Relaxed structures from a DFT study of Fe on Si's site at the perfect screw dislocation in Si (Fd-3m)

They can include metastable forms and reference structures, such as a clean host or a free molecule. Learned potentials proposed many of the starting structures, and made any amorphous part.

The defect in the dipole's cell (FeSi575, net moment 2 μB), relaxed in r2SCAN:
576
Lattice="20.3435 -18.8596 1.9249 19.8426 18.8596 -1.9245 0 0 15.3992" pbc="T T T"
Si 28.894 9.813 -0.952
Si 13.282 8.972 -0.698
Si 26.664 9.061 -0.733
Si 13.278 6.615 -0.631
Si 15.502 9.775 -0.555
Si 24.412 13.006 -0.572
Si 17.766 5.877 -0.464
Si 24.448 5.918 -0.535
Si 19.985 6.682 -0.453
Si 19.975 9.038 -0.494
Si 22.197 9.842 -0.535
Si 15.499 12.133 -0.521
Si 22.188 12.201 -0.481
Si 17.718 12.934 -0.442
Si 17.795 3.522 -0.325
Si 17.692 15.29 -0.308
Si 19.904 16.104 -0.285
Si 13.571 -0.451 0.047
Si 15.737 0.365 -0.033
Si 39.029 0.386 0.016
Si 19.829 18.456 -0.037
Si 5.588 0.441 0.085
Si 32.231 0.369 0.136
Si 24.655 -3.505 0.383
Si 13.504 -2.81 0.359
Si 29.035 0.403 0.383
Si 5.484 2.786 0.361
Si 34.531 3.498 0.424
Si 26.881 -2.707 0.522
Si 11.318 -3.7 0.646
Si 32.308 2.713 0.596
Si 7.716 3.511 0.608
Si 11.307 -6.02 0.721
Si 7.711 5.887 0.7
Si 29.15 -6.649 0.821
Si 30.025 6.665 0.852
Si 30.023 9.026 0.925
Si 9.056 -6.687 1.047
Si 9.926 6.659 1.043
Si 9.926 9.025 0.959
Si 31.35 -5.834 1.146
Si 27.785 5.953 1.147
Si 31.323 -3.428 1.198
Si 27.787 3.614 1.211
Si 12.156 9.785 1.172
Si 25.55 9.843 1.237
Si 12.204 2.679 1.347
Si 14.41 5.845 1.339
Si 25.545 12.21 1.303
Si 6.759 -2.665 1.382
Si 16.633 6.646 1.435
Si 23.33 6.702 1.399
Si 16.625 9.003 1.386
Si 23.321 9.061 1.372
Si 18.847 9.806 1.431
Si 14.375 12.92 1.391
Si 4.541 -3.49 1.505
Si 33.571 -2.785 1.532
Si 25.588 2.775 1.514
Si 14.426 3.487 1.487
Si 21.109 5.902 1.478
Si 18.836 12.162 1.477
Si 21.054 12.967 1.467
Si 10.283 -0.548 1.605
Si 18.921 2.736 1.632
Si 21.135 3.545 1.607
Si 21.023 15.321 1.611
Si 25.58 0.417 1.803
Si 16.787 -0.429 1.949
Si 23.391 -0.386 1.891
Si 33.508 -0.444 1.9
Si 2.181 0.414 1.912
Si 12.404 0.355 1.881
Si 18.996 0.385 1.895
Si 6.67 -0.34 2.031
Si 35.72 0.376 1.953
Si 19.149 -16.122 2.192
Si 21.362 -15.308 2.208
Si 21.287 -3.537 2.2
Si 16.834 -2.782 2.182
Si 23.5 -2.726 2.243
Si 21.346 -12.952 2.336
Si 19.094 -6.695 2.336
Si 21.313 -5.891 2.343
Si 14.621 -3.587 2.289
Si 35.663 2.718 2.291
Si 4.357 3.573 2.287
Si 16.887 -12.21 2.383
Si 23.565 -12.148 2.408
Si 16.88 -9.853 2.428
Si 23.567 -9.79 2.438
Si 19.102 -9.052 2.382
Si 14.633 -5.942 2.421
Si 14.664 -13.004 2.48
Si 25.795 -6.626 2.506
Si 10.152 -2.772 2.513
Si 12.416 -9.09 2.628
Si 25.787 -8.982 2.573
Si 12.418 -6.74 2.633
Si 28.052 -3.494 2.569
Si 31.157 3.526 2.606
Si 28.032 -5.861 2.692
Si 8.812 2.868 2.655
Si 31.156 5.88 2.723
Si 8.705 0.562 2.933
Si 28.842 0.565 2.875
Si 28.895 9.827 2.903
Si 7.934 -5.867 3.038
Si 11.059 5.852 3.036
Si 32.498 -6.714 3.077
Si 28.916 2.874 3.094
Si 26.674 6.691 3.135
Si 13.276 9.004 3.147
Si 26.669 9.055 3.133
Si 7.943 -3.498 3.158
Si 30.26 -2.753 3.198
Si 11.061 3.485 3.179
Si 13.283 6.64 3.218
Si 24.448 5.922 3.318
Si 15.503 9.783 3.294
Si 22.193 9.836 3.312
Si 15.494 12.14 3.328
Si 24.407 12.996 3.267
Si 34.704 -3.584 3.448
Si 24.469 3.567 3.438
Si 17.759 5.87 3.383
Si 19.98 6.676 3.392
Si 19.971 9.033 3.354
Si 22.184 12.194 3.366
Si 17.714 12.94 3.409
Si 3.39 -2.72 3.488
Si 15.566 2.701 3.47
Si 22.256 2.764 3.55
Si 17.784 3.513 3.519
Si 17.689 15.296 3.547
Si 36.918 -2.782 3.559
Si 19.9 16.106 3.571
Si 26.788 -0.342 3.718
Si 3.231 -0.38 3.827
Si 20.12 -0.401 3.841
Si 36.88 -0.43 3.82
Si 15.609 0.358 3.824
Si 22.318 0.413 3.802
Si 19.829 18.456 3.85
Si 13.382 -0.457 3.928
Si 5.398 0.435 3.902
Si 32.515 0.369 3.923
Si 39.083 0.386 3.856
Si 22.489 -16.095 4.106
Si 17.955 -3.565 4.121
Si 20.168 -2.752 4.095
Si 18.037 -15.338 4.155
Si 24.643 -3.487 4.231
Si 13.49 -2.802 4.207
Si 30.404 -0.555 4.18
Si 5.469 2.793 4.212
Si 18.011 -12.981 4.286
Si 24.686 -12.932 4.335
Si 20.231 -12.177 4.272
Si 20.224 -9.819 4.309
Si 22.446 -9.016 4.348
Si 15.759 -6.72 4.333
Si 22.442 -6.657 4.294
Si 17.978 -5.92 4.254
Si 26.864 -2.67 4.346
Si 34.525 3.498 4.275
Si 15.762 -9.076 4.369
Si 24.664 -5.85 4.387
Si 32.304 2.695 4.424
Si 13.545 -12.226 4.451
Si 26.909 -12.151 4.504
Si 13.544 -9.876 4.509
Si 26.911 -9.796 4.514
Si 11.258 -3.525 4.46
Si 7.655 3.683 4.494
Si 11.266 -5.9 4.557
Si 7.668 6.002 4.566
Si 29.149 -6.687 4.681
Si 30.018 6.67 4.707
Si 29.141 -9.045 4.758
Si 9.929 9.022 4.814
Si 30.02 9.029 4.775
Si 9.05 -6.668 4.904
Si 9.921 6.665 4.89
Si 31.401 -6.019 5.003
Si 27.803 5.896 5.032
Si 31.414 -3.7 5.064
Si 27.806 3.528 5.122
Si 12.162 9.766 5.054
Si 25.536 9.861 5.081
Si 6.767 -2.697 5.204
Si 12.214 2.651 5.225
Si 14.408 5.839 5.187
Si 23.321 6.704 5.248
Si 16.625 9.002 5.236
Si 23.316 9.062 5.221
Si 25.532 12.217 5.153
Si 4.545 -3.506 5.344
Si 14.434 3.475 5.341
Si 21.102 5.904 5.325
Si 16.633 6.642 5.286
Si 18.848 9.806 5.281
Si 18.837 12.164 5.327
Si 14.381 12.911 5.252
Si 21.059 12.97 5.318
Si 33.595 -2.81 5.385
Si 25.581 2.786 5.372
Si 8.682 0.531 5.457
Si 18.913 2.737 5.476
Si 21.126 3.549 5.452
Si 21.029 15.327 5.461
Si 25.679 0.44 5.644
Si 33.667 -0.456 5.745
Si 6.561 -0.373 5.739
Si 16.786 -0.431 5.75
Si 23.458 -0.374 5.746
Si 18.979 0.385 5.715
Si 2.192 0.412 5.818
Si 35.829 0.363 5.803
Si 12.302 0.325 5.875
Si 19.167 -16.123 6.04
Si 16.827 -2.782 6.021
Si 21.378 -15.314 6.056
Si 14.616 -3.59 6.133
Si 21.29 -3.53 6.054
Si 23.505 -2.717 6.099
Si 35.677 2.705 6.128
Si 4.356 3.571 6.144
Si 21.355 -12.958 6.185
Si 16.888 -12.206 6.235
Si 19.102 -9.048 6.235
Si 19.095 -6.692 6.19
Si 21.315 -5.886 6.195
Si 14.667 -13.006 6.338
Si 23.573 -12.156 6.259
Si 16.881 -9.85 6.28
Si 23.566 -9.8 6.287
Si 25.786 -6.657 6.349
Si 14.634 -5.944 6.262
Si 25.792 -9.019 6.416
Si 12.41 -6.725 6.436
Si 28.006 -3.51 6.387
Si 8.818 2.754 6.363
Si 12.409 -9.081 6.452
Si 28.01 -5.875 6.533
Si 10.162 -2.882 6.507
Si 31.124 3.488 6.455
Si 31.138 5.857 6.567
Si 30.361 -0.591 6.674
Si 10.266 -0.576 6.781
Si 28.891 9.821 6.753
Si 7.917 -5.864 6.897
Si 30.254 -2.901 6.904
Si 11.041 5.846 6.882
Si 32.509 -6.746 6.983
Si 7.914 -3.498 7.037
Si 11.028 3.478 7.003
Si 26.653 6.729 6.959
Si 13.281 8.97 7.007
Si 26.657 9.076 6.969
Si 28.909 2.766 7.056
Si 13.278 6.613 7.071
Si 15.502 9.773 7.148
Si 24.413 13.001 7.128
Si 17.767 5.877 7.236
Si 24.44 5.927 7.165
Si 19.987 6.68 7.247
Si 19.975 9.037 7.206
Si 22.198 9.84 7.165
Si 15.497 12.131 7.184
Si 22.188 12.199 7.219
Si 34.708 -3.594 7.308
Si 3.406 -2.723 7.334
Si 15.585 2.709 7.329
Si 24.452 3.572 7.291
Si 17.715 12.935 7.263
Si 36.916 -2.785 7.421
Si 22.24 2.767 7.395
Si 17.798 3.522 7.375
Si 17.686 15.292 7.403
Si 19.898 16.104 7.422
Si 32.382 0.316 7.604
Si 22.283 0.414 7.621
Si 3.354 -0.38 7.698
Si 13.575 -0.449 7.747
Si 20.08 -0.402 7.675
Si 26.645 -0.381 7.681
Si 36.869 -0.437 7.713
Si 15.743 0.367 7.666
Si 39.055 0.384 7.73
Si 19.813 18.454 7.693
Si 5.582 0.438 7.79
Si 20.155 -2.752 7.941
Si 28.755 0.542 7.934
Si 22.487 -16.094 7.97
Si 18.043 -15.337 7.998
Si 17.944 -3.562 7.968
Si 18.016 -12.983 8.133
Si 20.233 -12.179 8.118
Si 22.437 -6.665 8.143
Si 17.968 -5.919 8.104
Si 24.638 -3.509 8.08
Si 13.506 -2.808 8.059
Si 5.481 2.784 8.064
Si 34.522 3.472 8.105
Si 24.688 -12.933 8.196
Si 20.224 -9.824 8.157
Si 15.754 -9.078 8.22
Si 22.444 -9.021 8.196
Si 15.748 -6.721 8.185
Si 24.658 -5.867 8.232
Si 26.856 -2.704 8.213
Si 32.304 2.647 8.23
Si 13.527 -12.224 8.299
Si 11.32 -3.698 8.346
Si 7.714 3.508 8.31
Si 26.903 -12.133 8.403
Si 13.526 -9.86 8.356
Si 26.906 -9.784 8.391
Si 11.307 -6.016 8.422
Si 7.708 5.883 8.402
Si 29.141 -6.682 8.525
Si 29.142 -9.042 8.609
Si 30.017 6.671 8.555
Si 30.024 9.031 8.627
Si 9.055 -6.681 8.749
Si 9.924 6.652 8.746
Si 9.923 9.016 8.665
Si 31.366 -5.938 8.857
Si 31.363 -3.581 8.917
Si 27.755 3.681 8.935
Si 27.766 6 8.867
Si 12.156 9.767 8.89
Si 25.549 9.844 8.945
Si 12.205 2.68 9.048
Si 14.41 5.847 9.043
Si 25.546 12.21 9.006
Si 6.759 -2.666 9.083
Si 16.634 6.645 9.136
Si 23.33 6.704 9.106
Si 16.626 9.002 9.088
Si 23.321 9.061 9.075
Si 18.848 9.805 9.132
Si 14.37 12.914 9.098
Si 4.541 -3.493 9.205
Si 33.573 -2.81 9.23
Si 25.569 2.791 9.217
Si 14.427 3.488 9.189
Si 21.11 5.902 9.181
Si 18.836 12.161 9.179
Si 21.055 12.965 9.169
Si 10.285 -0.547 9.304
Si 18.923 2.736 9.336
Si 21.136 3.545 9.314
Si 21.022 15.32 9.313
Si 33.461 -0.466 9.544
Si 25.487 0.433 9.517
Si 23.327 -0.383 9.602
Si 2.169 0.411 9.63
Si 12.407 0.356 9.581
Si 18.999 0.386 9.603
Si 35.68 0.353 9.638
Si 16.79 -0.428 9.653
Si 6.67 -0.341 9.733
Si 19.155 -16.123 9.894
Si 21.366 -15.308 9.91
Si 21.278 -3.54 9.9
Si 16.835 -2.781 9.883
Si 23.486 -2.724 9.94
Si 21.346 -12.953 10.037
Si 19.09 -6.7 10.036
Si 21.308 -5.894 10.044
Si 14.622 -3.586 9.989
Si 35.65 2.7 9.98
Si 4.354 3.571 9.99
Si 16.882 -12.219 10.08
Si 23.564 -12.152 10.109
Si 16.877 -9.861 10.127
Si 23.563 -9.795 10.138
Si 19.098 -9.057 10.082
Si 14.634 -5.941 10.121
Si 14.659 -13.024 10.174
Si 25.784 -6.638 10.203
Si 28.02 -3.517 10.249
Si 10.153 -2.771 10.214
Si 12.415 -9.087 10.328
Si 25.781 -8.991 10.272
Si 12.418 -6.739 10.333
Si 31.155 3.478 10.268
Si 28.017 -5.878 10.386
Si 28.784 0.544 10.414
Si 8.811 2.868 10.356
Si 31.155 5.844 10.404
Si 8.707 0.562 10.633
Si 28.896 9.827 10.606
Si 7.934 -5.865 10.741
Si 11.059 5.851 10.74
Si 32.497 -6.739 10.809
Si 30.245 -2.839 10.821
Si 28.913 2.841 10.763
Si 26.669 9.062 10.849
Si 7.945 -3.497 10.859
Si 11.061 3.484 10.88
Si 13.283 6.638 10.927
Si 26.675 6.7 10.861
Si 13.275 9.002 10.862
Si 24.449 5.924 11.027
Si 15.503 9.782 10.997
Si 22.194 9.835 11.014
Si 15.493 12.138 11.031
Si 24.408 12.995 10.97
Si 17.76 5.869 11.085
Si 19.981 6.675 11.095
Si 19.972 9.032 11.055
Si 22.186 12.193 11.067
Si 17.712 12.941 11.111
Si 34.689 -3.59 11.159
Si 3.39 -2.723 11.189
Si 15.567 2.7 11.171
Si 17.785 3.512 11.222
Si 24.473 3.569 11.153
Si 17.682 15.298 11.249
Si 36.898 -2.782 11.269
Si 22.26 2.764 11.26
Si 19.895 16.107 11.272
Si 26.769 -0.338 11.372
Si 3.234 -0.382 11.533
Si 15.611 0.358 11.527
Si 22.317 0.415 11.533
Si 19.814 18.457 11.546
Si 13.384 -0.457 11.63
Si 20.12 -0.4 11.559
Si 36.783 -0.434 11.555
Si 32.406 0.329 11.574
Si 5.4 0.435 11.605
Si 39.016 0.378 11.579
Si 30.297 -0.658 11.681
Si 22.485 -16.097 11.812
Si 17.956 -3.567 11.823
Si 20.169 -2.753 11.799
Si 18.025 -15.347 11.851
Si 24.639 -3.486 11.922
Si 13.491 -2.801 11.908
Si 5.47 2.794 11.914
Si 18.006 -12.99 11.984
Si 24.684 -12.934 12.037
Si 20.226 -12.181 11.972
Si 20.222 -9.823 12.009
Si 22.444 -9.017 12.048
Si 15.758 -6.724 12.033
Si 22.44 -6.658 11.993
Si 17.976 -5.922 11.955
Si 26.854 -2.66 12.027
Si 34.51 3.481 11.963
Si 13.539 -12.24 12.143
Si 15.759 -9.082 12.068
Si 24.663 -5.848 12.084
Si 32.292 2.665 12.104
Si 26.907 -12.152 12.205
Si 13.541 -9.887 12.206
Si 26.908 -9.797 12.214
Si 11.259 -3.524 12.16
Si 7.655 3.685 12.195
Si 11.267 -5.899 12.258
Si 7.669 6.005 12.267
Si 29.139 -6.688 12.381
Si 30.028 6.648 12.396
Si 29.135 -9.045 12.459
Si 9.928 9.029 12.515
Si 30.023 9.013 12.469
Si 9.052 -6.668 12.606
Si 9.921 6.67 12.591
Si 31.378 -6.004 12.718
Si 27.823 5.855 12.736
Si 31.357 -3.675 12.766
Si 27.848 3.467 12.826
Si 12.154 9.786 12.762
Si 25.536 9.864 12.79
Si 6.769 -2.697 12.903
Si 12.214 2.65 12.925
Si 14.409 5.835 12.889
Si 16.626 9.001 12.936
Si 23.317 9.062 12.924
Si 25.533 12.22 12.858
Si 4.548 -3.507 13.044
Si 14.434 3.472 13.042
Si 21.103 5.904 13.029
Si 16.633 6.642 12.986
Si 23.322 6.704 12.954
Si 18.849 9.805 12.98
Si 18.84 12.163 13.023
Si 14.376 12.917 12.952
Si 21.061 12.97 13.015
Si 33.549 -2.828 13.088
Si 25.607 2.772 13.077
Si 8.687 0.531 13.155
Si 18.915 2.736 13.18
Si 21.128 3.549 13.158
Si 21.033 15.327 13.156
Si 6.567 -0.373 13.438
Si 18.979 0.385 13.427
Si 25.757 0.43 13.36
Si 33.422 -0.492 13.498
Si 16.786 -0.433 13.455
Si 23.511 -0.373 13.462
Si 35.653 0.346 13.546
Si 2.183 0.413 13.515
Si 12.301 0.325 13.575
Si 19.148 -16.128 13.743
Si 16.828 -2.783 13.723
Si 21.365 -15.318 13.758
Si 14.617 -3.592 13.834
Si 21.299 -3.528 13.756
Si 23.518 -2.717 13.802
Si 35.638 2.699 13.836
Si 4.355 3.575 13.843
Si 21.351 -12.959 13.886
Si 16.88 -12.214 13.932
Si 19.1 -9.05 13.934
Si 19.096 -6.693 13.89
Si 21.317 -5.885 13.896
Si 14.658 -13.018 14.031
Si 23.572 -12.152 13.959
Si 16.878 -9.855 13.979
Si 23.57 -9.793 13.987
Si 25.799 -6.634 14.047
Si 14.633 -5.946 13.961
Si 12.41 -9.088 14.149
Si 25.799 -9.002 14.115
Si 12.409 -6.73 14.134
Si 28.026 -3.453 14.064
Fe 30.544 -0.346 14.118
Si 8.82 2.755 14.061
Si 28.027 -5.834 14.23
Si 10.162 -2.882 14.206
Si 31.165 3.485 14.156
Si 31.15 5.854 14.263
Si 30.228 -2.635 14.539
Si 10.266 -0.576 14.481
Si 7.918 -5.863 14.598
Si 11.042 5.848 14.581
Si 32.494 -6.715 14.695
Si 7.914 -3.498 14.736
Si 28.999 2.655 14.74
Si 11.029 3.479 14.702
Si 26.667 6.707 14.652
Si 34.692 -3.589 15.006
Si 3.409 -2.722 15.03
Si 15.584 2.707 15.028
Si 24.468 3.562 14.989
Si 36.903 -2.783 15.119
Si 22.252 2.763 15.096
Si 22.313 0.41 15.325
Si 3.361 -0.378 15.387
Si 20.099 -0.402 15.379
Si 26.826 -0.383 15.389
Si 36.828 -0.433 15.398
Si 20.162 -2.752 15.642
Si 22.484 -16.092 15.668
Si 18.017 -15.351 15.699
Si 17.948 -3.561 15.669
Si 18.003 -12.992 15.832
Si 20.225 -12.184 15.817
Si 22.443 -6.663 15.843
Si 17.97 -5.917 15.804
Si 24.69 -12.927 15.895
Si 20.223 -9.826 15.856
Si 15.756 -9.077 15.918
Si 22.445 -9.02 15.896
Si 15.75 -6.72 15.884
Si 24.667 -5.862 15.933
Si 13.534 -12.223 15.996
Si 26.906 -12.123 16.101
Si 13.528 -9.86 16.054
Si 26.913 -9.769 16.09
Si 29.148 -9.019 16.307
